Relaxed surfaces of MgGeSb2 (I-42d)

Miller indices refer to the conventional cell with roughly a = 6.5 Å, c = 12.3 Å. A slab's termination, or an adsorbate's site, needn't be the most stable one. Unless it was free, the lattice is the bulk crystal's, which may come from another functional.

A (112) slab (6 Ge, 6 Mg and 12 Sb atoms), relaxed in r2SCAN+rVV10 with the first 8 atoms held:
24
Lattice="7.5551 0 0 0 9.0646 0 0 0 22.5576" pbc="T T F"
Sb 7.464 4.434 10.786
Sb 3.686 6.897 10.786
Sb 7.346 0.098 10.944
Sb 3.568 2.168 10.944
Ge 4.836 0 11.771
Ge 1.059 2.266 11.771
Mg 4.836 4.532 11.771
Mg 1.059 6.798 11.771
Sb 2.698 6.033 6.711
Sb 6.356 7.777 6.976
Ge 0.317 5.851 7.739
Mg 3.975 3.839 7.963
Sb 3.036 1.171 8.226
Sb 6.751 3.54 8.176
Mg 0.22 0.816 8.283
Ge 4.022 7.723 8.296
Sb 0.986 2.4 14.423
Sb 4.722 8.88 14.42
Sb 4.314 4.7 14.479
Sb 0.62 6.438 14.47
Mg 1.955 8.851 14.706
Mg 5.783 2.376 14.76
Ge 5.75 6.694 15.598
Ge 1.973 4.503 15.791

A (001) slab (12 Ge, 12 Mg and 24 Sb atoms), relaxed in r2SCAN+rVV10 with the first 24 atoms held:
48
Lattice="9.0646 0 0 0 9.0646 0 0 0 30.9428" pbc="T T F"
Mg 2.266 2.266 11.693
Ge 6.798 2.266 11.693
Ge 2.266 6.798 11.693
Mg 6.798 6.798 11.693
Sb 8.966 2.168 13.205
Sb 4.631 2.365 13.205
Sb 4.434 6.7 13.205
Sb 0.098 6.897 13.205
Ge 0 0 14.716
Mg 4.532 0 14.716
Mg 0 4.532 14.716
Ge 4.532 4.532 14.716
Sb 2.168 0.098 16.227
Sb 2.365 4.434 16.227
Sb 6.7 4.631 16.227
Sb 6.897 8.966 16.227
Ge 2.266 2.266 17.738
Mg 6.798 2.266 17.738
Mg 2.266 6.798 17.738
Ge 6.798 6.798 17.738
Sb 4.434 2.168 19.249
Sb 0.098 2.365 19.249
Sb 8.966 6.7 19.249
Sb 4.631 6.897 19.249
Sb 3.688 2.049 6.923
Sb 0.844 2.485 6.919
Sb 5.43 6.773 7.621
Sb 8.16 6.827 7.633
Ge 4.544 0.114 8.636
Mg 0.073 0.341 8.578
Mg 4.458 4.196 8.58
Ge 9.051 4.418 8.635
Sb 6.745 0.135 10.18
Sb 6.852 4.397 10.18
Sb 2.144 4.673 10.155
Sb 2.385 8.924 10.153
Ge 4.442 0 20.726
Mg 4.514 4.524 20.785
Ge 0.021 4.553 20.788
Mg 0.024 9.062 20.781
Sb 6.657 0.247 22.251
Sb 2.172 4.829 22.32
Sb 2.338 8.815 22.389
Sb 6.982 4.691 22.489
Ge 5.643 2.562 22.895
Mg 2.969 2.338 23.09
Mg 5.15 6.977 23.085
Ge 2.649 6.792 24.092

A (101) slab (12 Ge, 12 Mg and 24 Sb atoms), relaxed in r2SCAN+rVV10 with the first 22 atoms held:
48
Lattice="7.5551 0 0 -2.1173 11.6087 0 0 0 31.3088" pbc="T T F"
Mg 4.836 1.274 12.115
Mg 0 7.078 12.115
Sb 3.686 3.735 12.823
Sb -1.15 9.54 12.823
Mg 1.059 3.043 13.531
Mg 3.778 8.847 13.531
Sb -0.209 5.407 14.362
Sb 2.509 11.211 14.362
Ge 4.836 4.813 14.947
Ge 0 10.617 14.947
Sb 0.849 1.218 15.654
Sb 3.568 7.022 15.654
Ge 5.895 0.778 16.362
Ge 1.059 6.582 16.362
Sb 4.745 3.086 16.947
Sb -0.091 8.89 16.947
Mg 2.117 2.547 17.778
Mg 4.836 8.352 17.778
Sb 0.967 5.009 18.486
Sb 3.686 10.813 18.486
Mg 5.895 4.317 19.194
Mg 1.059 10.121 19.194
Sb 1.971 7.242 7.391
Mg -0.678 7.797 8.375
Sb 5.245 10.12 8.486
Sb 2.236 4.554 8.606
Mg 4.541 2.432 8.669
Ge -0.37 3.399 9.047
Ge 2.854 9.107 9.204
Sb 1.501 11.483 9.827
Sb 6.172 5.678 10.052
Ge -1.084 11.137 10.635
Ge 3.642 5.404 10.778
Sb -0.047 1.887 11.239
Sb 2.601 7.704 11.397
Sb 4.508 6.68 19.873
Sb 2.131 0.969 20.112
Ge 7.151 0.245 20.579
Ge 2.073 6.132 20.626
Sb 5.873 2.458 21.315
Sb 0.6 8.252 21.488
Ge 5.486 7.786 22.012
Ge 3.433 1.84 22.353
Mg 1.924 10.667 22.379
Sb 4.759 10.297 22.712
Sb 2.513 4.46 22.752
Mg -0.54 4.386 23.035
Sb 4.778 5.985 23.932

A (116) slab (12 Ge, 12 Mg and 24 Sb atoms), relaxed in r2SCAN+rVV10 with the first 16 atoms held:
48
Lattice="9.0646 0 0 0 14.8799 0 0 0 24.026" pbc="T T F"
Ge 2.266 1.613 10.842
Mg 6.798 1.613 10.842
Ge 0 9.052 10.842
Mg 4.532 9.052 10.842
Sb 2.365 4.207 11.343
Sb 6.7 4.387 11.263
Sb 8.966 11.647 11.343
Sb 4.631 11.827 11.263
Mg 0 4.911 12.683
Ge 4.532 4.911 12.683
Mg 2.266 12.351 12.683
Ge 6.798 12.351 12.683
Sb 2.168 0.246 13.104
Sb 0.098 7.686 13.104
Sb 6.897 0.066 13.184
Sb 4.434 7.506 13.184
Sb 4.7 5.585 7.237
Sb 6.631 13.025 7.237
Sb 8.9 5.28 7.5
Sb 2.431 12.72 7.5
Mg 3.812 3.026 7.792
Ge 1.07 3.109 7.842
Ge 1.197 10.549 7.842
Mg 7.519 10.466 7.792
Ge 6.685 5.673 8.928
Mg 2.396 5.841 8.856
Ge 4.645 13.113 8.928
Mg 8.935 13.28 8.856
Sb 0.101 1.221 9.408
Sb 2.165 8.661 9.408
Sb 4.451 0.857 9.493
Sb 6.88 8.297 9.493
Ge 0.052 0.587 14.57
Mg 4.531 0.755 14.59
Ge 2.214 8.027 14.57
Mg 6.8 8.195 14.59
Sb 0.205 3.204 14.995
Sb 4.844 3.599 15.026
Sb 2.061 10.644 14.995
Sb 6.486 11.039 15.026
Ge 7.217 4.513 15.774
Ge 4.113 11.953 15.774
Mg 2.42 4.642 16.019
Mg 8.911 12.082 16.019
Sb 7.724 6.754 16.915
Sb 3.607 14.194 16.915
Sb 1.502 7.07 16.984
Sb 0.764 14.51 16.984
